Relaxed point defects in AlGaTe2 (R3m)

Each is one defect in a periodic cell, named by the atoms that it adds and removes. Nearby atoms may have rearranged, and its site needn't be the most stable one. Unless it was free, the lattice is the bulk crystal's, which may come from another functional.

Te in place of one Al atom (Al11Ga12Te25, charge -3), relaxed in r2SCAN+rVV10:
48
Lattice="-8.1486 2.3523 -8.561 -2.0372 -8.2331 -8.561 -10.1858 1.1762 8.561" pbc="T T T"
Ga -10.091 -5.712 -14.035
Te -12.344 -4.661 -13.133
Te -7.95 -4.603 -12.96
Te -4.405 -6.958 -10.338
Te -8.19 -0.148 -10.158
Te -10.232 -3.603 -9.801
Te -14.265 -3.6 -9.674
Te -6.053 -3.546 -9.678
Al -10.088 -1.136 -8.748
Al -6.317 -1.121 -8.686
Al -4.056 -5.043 -8.641
Al -8.145 -4.727 -8.602
Al -16.664 -4.578 -8.641
Al -12.227 -4.78 -8.54
Te -19.962 -4.139 -7.931
Ga -10.13 -1.092 -6.252
Ga -4.068 -4.842 -6.159
Ga -14.238 -1.12 -6.182
Ga -6.197 -1.113 -6.217
Ga -12.192 -4.731 -6.089
Ga -8.147 -4.687 -6.133
Ga -16.418 -4.581 -6.136
Te -4.134 0.03 -4.974
Te -8.053 -7.078 -4.926
Te -2.051 -3.583 -4.909
Te -14.247 -3.486 -4.935
Te -6.087 -3.489 -4.938
Te -10.169 -3.427 -4.913
Te -12.173 0.026 -4.935
Te -16.214 0.027 -4.791
Te -8.169 -0.032 -4.737
Te -9.682 -5.639 -1.993
Te -4.1 -2.381 -1.308
Te -10.25 1.104 -1.227
Te -6.197 1.107 -1.162
Te -14.319 1.191 -1.153
Te -12.225 -2.485 -1.118
Te -8.292 -2.377 -1.076
Al -3.94 0.04 -0.173
Al -6.161 -3.519 -0.076
Al -12.286 -0.076 0.023
Al -10.416 -4.142 0.062
Al -8.222 -0.043 0.07
Ga -3.927 0.026 2.34
Ga -10.076 -3.623 2.507
Ga -12.193 0.001 2.479
Ga -8.175 0.029 2.523
Te -10.199 1.197 3.832

Te in place of one Al atom (Al11Ga12Te25, charge -5), loosely relaxed in r2SCAN+rVV10:
48
Lattice="-8.1486 2.3523 -8.561 -2.0372 -8.2331 -8.561 -10.1858 1.1762 8.561" pbc="T T T"
Te -7.956 -4.751 -13.171
Te -12.468 -4.586 -13.026
Te -4.622 -6.823 -10.444
Te -10.192 -3.535 -9.815
Te -6.159 -3.411 -9.799
Te -8.225 0.214 -9.792
Te -14.288 -3.575 -9.592
Al -10.14 -1.107 -8.688
Al -4.178 -4.965 -8.643
Al -8.116 -4.659 -8.576
Al -6.29 -1.038 -8.598
Al -16.642 -4.743 -8.459
Al -12.196 -4.7 -8.523
Te -2.314 -6.897 -7.604
Ga -6.725 1.78 -6.896
Ga -10.127 -1.101 -6.216
Ga -4.128 -4.891 -6.119
Ga -12.104 -4.693 -6.057
Ga -8.064 -4.641 -6.088
Ga -6.201 -1.202 -6.144
Ga -14.239 -1.057 -6.118
Ga -16.164 -4.575 -6.023
Te -8.148 0.215 -5.025
Te -8.12 -7.061 -4.942
Te -2.046 -3.609 -4.899
Te -10.097 -3.418 -4.852
Te -4.107 -0.017 -4.937
Te -12.156 0.103 -4.935
Te -6.11 -3.457 -4.757
Te -14.067 -3.403 -4.827
Te -16.278 0.033 -4.771
Te -9.77 -5.781 -1.744
Te -12.303 -2.399 -1.153
Te -4.144 -2.334 -1.241
Te -14.274 1.158 -1.17
Te -10.253 1.168 -1.216
Te -8.311 -2.352 -1.097
Te -6.259 1.159 -1.123
Al -3.972 0.137 -0.132
Al -6.213 -3.492 -0.015
Al -12.261 -0.051 0.048
Al -10.598 -4.096 0.064
Al -8.268 -0.034 0.084
Ga -3.87 0.163 2.39
Ga -10.113 -3.7 2.477
Ga -12.191 -0.038 2.508
Ga -8.218 0.033 2.533
Te -10.221 1.211 3.846

Te in place of one Al atom (Al11Ga12Te25, charge -2, atomic moments summing to 0.6 μB), relaxed in r2SCAN+rVV10:
48
Lattice="-8.1486 2.3523 -8.561 -2.0372 -8.2331 -8.561 -10.1858 1.1762 8.561" pbc="T T T"
Ga -10.277 -5.972 -14.093
Te -8.095 -4.691 -13.291
Te -12.333 -4.629 -13.095
Te -4.453 -6.775 -10.457
Te -8.103 -0.139 -10.156
Te -14.219 -3.504 -9.764
Te -10.16 -3.524 -9.791
Te -6.081 -3.479 -9.729
Al -4.069 -4.922 -8.699
Al -12.179 -4.705 -8.578
Al -8.13 -4.73 -8.591
Al -16.381 -4.626 -8.645
Al -10.012 -1.058 -8.622
Te -8.912 2.142 -7.972
Ga -4.055 -4.865 -6.187
Ga -16.32 -4.687 -6.159
Ga -14.23 -1.11 -6.153
Ga -6.184 -1.133 -6.16
Ga -12.202 -4.709 -6.114
Ga -8.17 -4.71 -6.115
Ga -10.078 -1.135 -6.131
Te -6.06 -3.53 -4.958
Te -2.052 -3.566 -4.933
Te -14.249 -3.473 -4.923
Te -4.106 -0.012 -4.92
Te -12.164 0.053 -4.919
Te -8.159 -7.05 -4.815
Te -10.19 -3.502 -4.845
Te -16.288 -0.022 -4.839
Te -8.121 -0.174 -4.559
Te -10.086 -5.854 -1.449
Te -12.204 -2.392 -1.219
Te -8.126 -2.326 -1.234
Te -3.983 -2.301 -1.221
Te -14.243 1.187 -1.23
Te -10.183 1.161 -1.244
Te -6.079 1.125 -1.147
Al -10.131 -3.675 -0.093
Al -16.398 0.091 -0.082
Al -6.057 -3.469 -0.044
Al -12.225 -0.03 -0.021
Al -8.133 0.013 0.022
Al -3.652 0.093 -0.037
Ga -10.166 -3.58 2.403
Ga -12.207 0.003 2.438
Ga -4.017 0.114 2.436
Ga -8.17 0.002 2.49
Te -10.204 1.187 3.759

Te in place of one Al atom (Al11Ga12Te25, charge -4, atomic moments summing to 0.6 μB), relaxed in r2SCAN+rVV10:
48
Lattice="-8.1486 2.3523 -8.561 -2.0372 -8.2331 -8.561 -10.1858 1.1762 8.561" pbc="T T T"
Te -7.982 -4.759 -13.189
Te -12.31 -4.576 -13.233
Te -4.503 -6.845 -10.39
Te -10.214 -3.534 -9.822
Te -6.179 -3.426 -9.837
Te -8.208 0.193 -9.761
Te -14.305 -3.586 -9.659
Al -10.144 -1.116 -8.679
Al -4.203 -4.889 -8.649
Al -8.137 -4.661 -8.589
Al -6.267 -1.072 -8.591
Al -12.223 -4.698 -8.535
Al -16.608 -4.751 -8.449
Te -2.389 -6.983 -7.547
Ga -6.711 1.709 -6.909
Ga -10.135 -1.11 -6.21
Ga -12.13 -4.685 -6.066
Ga -4.207 -4.723 -6.13
Ga -8.096 -4.637 -6.098
Ga -6.162 -1.196 -6.128
Ga -14.225 -1.076 -6.128
Ga -16.158 -4.582 -6.007
Te -8.14 0.171 -5.008
Te -8.1 -7.036 -4.904
Te -2.061 -3.579 -4.894
Te -4.089 -0.003 -4.883
Te -12.158 0.118 -4.934
Te -14.077 -3.4 -4.803
Te -10.122 -3.428 -4.849
Te -16.268 0.037 -4.783
Te -6.143 -3.46 -4.731
Te -9.92 -5.828 -1.63
Te -4.136 -2.335 -1.256
Te -14.27 1.155 -1.174
Te -10.235 1.167 -1.219
Te -6.238 1.171 -1.175
Te -12.292 -2.399 -1.139
Te -8.32 -2.384 -1.087
Al -3.984 0.127 -0.157
Al -6.199 -3.51 -0.032
Al -12.25 -0.036 0.05
Al -10.59 -4.044 0.139
Al -8.23 -0.041 0.057
Ga -3.919 0.154 2.359
Ga -10.107 -3.672 2.533
Ga -12.19 -0.006 2.511
Ga -8.178 0.039 2.515
Te -10.192 1.21 3.824

One interstitial Ga atom (Al32Ga33Te64, charge +1), relaxed in r2SCAN+rVV10:
129
Lattice="-16.2973 0 0 -8.1486 -14.1139 0 -8.1486 -4.7046 17.122" pbc="T T T"
Al -12.257 -14.103 0.046
Al -14.258 -10.592 -0.002
Al -10.183 -10.503 0.049
Al -20.37 -7.067 -0.002
Al -12.218 -7.065 0.004
Al -8.147 -7.062 0.004
Al -18.331 -3.575 0.05
Al -6.181 -3.575 0.044
Al -10.181 -3.538 0.005
Al -12.216 -0.005 -0.001
Al -8.149 -0.006 0
Al -24.405 -14.098 0.052
Al -14.178 -3.579 0.051
Ga -24.427 -14.121 2.52
Ga -20.372 -14.119 2.477
Ga -16.297 -14.123 2.478
Ga -12.232 -14.122 2.514
Ga -22.407 -10.595 2.475
Ga -18.333 -10.592 2.47
Ga -14.259 -10.596 2.477
Ga -10.184 -10.575 2.517
Ga -20.368 -7.061 2.477
Ga -16.297 -7.061 2.477
Ga -12.223 -7.07 2.483
Ga -8.146 -7.071 2.482
Ga -18.33 -3.55 2.518
Ga -14.235 -3.548 2.521
Ga -10.182 -3.534 2.484
Ga -6.124 -3.547 2.514
Te -18.334 -12.942 3.742
Te -20.37 -9.414 3.739
Te -16.296 -9.415 3.739
Te -10.184 -5.89 3.747
Te -22.393 -12.934 3.768
Te -14.27 -12.94 3.761
Te -10.183 -12.94 3.754
Te -12.233 -9.415 3.765
Te -8.134 -9.416 3.766
Te -18.332 -5.902 3.768
Te -14.258 -5.905 3.766
Te -6.11 -5.903 3.762
Te -16.285 -2.369 3.764
Te -8.154 -2.353 3.764
Te -4.077 -2.367 3.762
Te -12.204 -2.347 3.766
Te -26.48 -15.282 7.241
Te -22.417 -15.271 7.241
Te -18.333 -15.267 7.214
Te -14.247 -15.276 7.232
Te -24.445 -11.766 7.233
Te -20.37 -11.754 7.249
Te -16.293 -11.752 7.249
Te -12.221 -11.767 7.234
Te -10.183 -8.265 7.209
Te -22.393 -8.23 7.209
Te -18.334 -8.226 7.25
Te -14.273 -8.227 7.214
Te -20.358 -4.693 7.235
Te -16.305 -4.69 7.242
Te -12.257 -4.672 7.212
Te -8.109 -4.676 7.204
Al -10.183 -5.87 8.341
Al -20.366 -16.436 8.472
Al -22.408 -12.925 8.504
Al -18.331 -12.929 8.5
Al -14.257 -12.931 8.5
Al -10.184 -12.933 8.5
Al -20.372 -9.402 8.5
Al -16.295 -9.4 8.501
Al -12.241 -9.409 8.462
Al -8.126 -9.409 8.463
Al -18.332 -5.875 8.503
Al -14.271 -5.883 8.474
Al -6.093 -5.885 8.465
Al -16.298 -2.341 8.502
Al -8.148 -2.326 8.463
Al -4.069 -2.344 8.497
Ga -10.189 -5.87 10.797
Ga -20.36 -16.383 10.949
Ga -16.304 -16.38 10.939
Ga -24.371 -9.435 10.939
Ga -12.298 -9.436 10.939
Ga -22.343 -5.922 10.942
Ga -28.52 -16.46 10.973
Ga -24.444 -16.459 10.978
Ga -26.482 -12.931 10.975
Ga -22.401 -12.929 10.98
Ga -18.334 -12.92 10.976
Ga -14.264 -12.926 10.976
Ga -20.361 -9.404 10.977
Ga -16.302 -9.403 10.977
Ga -18.33 -5.879 10.979
Ga -14.317 -5.916 10.951
Te -10.185 -8.233 12.113
Te -12.221 -4.693 12.136
Te -8.143 -4.694 12.124
Te -26.484 -15.283 12.251
Te -22.404 -15.284 12.259
Te -18.33 -15.271 12.267
Te -14.261 -15.282 12.252
Te -24.443 -11.751 12.255
Te -16.298 -11.751 12.255
Te -12.221 -11.752 12.253
Te -20.368 -11.749 12.257
Te -22.4 -8.23 12.268
Te -18.331 -8.226 12.258
Te -14.265 -8.229 12.271
Te -20.37 -4.699 12.253
Te -16.292 -4.697 12.258
Ga -10.164 -5.886 14.02
Te -30.555 -17.65 15.851
Te -22.408 -17.65 15.851
Te -26.48 -17.648 15.856
Te -28.52 -14.121 15.855
Te -24.441 -14.119 15.856
Te -20.371 -14.118 15.857
Te -16.296 -14.114 15.859
Te -26.482 -10.589 15.854
Te -22.401 -10.595 15.858
Te -18.332 -10.592 15.863
Te -14.261 -10.592 15.86
Te -20.363 -7.064 15.862
Te -16.301 -7.063 15.86
Te -18.331 -17.603 15.968
Te -24.405 -7.082 15.964
Te -12.252 -7.084 15.95
Al -30.554 -15.295 17.119
Al -26.48 -15.295 17.116
Al -24.441 -11.769 17.12
